Relaxed structures from a DFT study of a free-standing (100) film of 8 cation layers cut from θ (C2/m) Al2O3; indexed on a 11.8 × 2.9 × 5.6 Å cell, bare

They can include metastable forms, forms that only their symmetry keeps from distorting, and reference structures, such as a clean host or a free molecule. Many lattices were held, and may come from another functional. Learned potentials proposed many of the starting structures, and made any amorphous part.

A film (16 Al and 24 O atoms), relaxed in r2SCAN+rVV10:
40
Lattice="2.9037 0 0 0 5.6099 0 0 0 35" pbc="T T F"
O 1.453 1.469 7.006
O 1.453 3.911 7.029
Al 0.001 2.686 7.262
Al 1.453 5.501 7.84
O 0.001 5.518 8.852
O 0.001 2.662 9.078
Al 1.453 2.699 10.045
Al 0.001 5.428 10.732
O 1.453 4.26 10.819
O 1.453 1.153 10.926
O 0.001 5.596 12.681
O 0.001 2.51 12.796
Al 1.453 1.321 12.854
Al 0.001 4.065 13.608
O 1.453 4.112 14.591
O 1.453 1.211 14.71
Al 0.001 1.26 15.69
O 0.001 2.814 16.497
Al 1.453 3.992 16.451
O 0.001 5.342 16.624
O 1.452 4.165 18.376
O 1.452 1.083 18.503
Al 0.001 5.515 18.549
Al 1.452 2.637 19.31
O 0 2.686 20.29
O 0.001 5.395 20.409
Al 1.452 5.442 21.392
Al 0 2.576 22.146
O 1.452 1.387 22.204
O 1.452 3.911 22.319
O 0 2.744 24.074
O 0 5.247 24.181
Al 1.452 4.079 24.268
Al 0 1.198 24.955
O 1.452 1.235 25.922
O 1.452 3.989 26.148
Al 0 4.006 27.159
Al 1.452 1.211 27.738
O 0 2.428 27.994
O 0 5.596 27.971
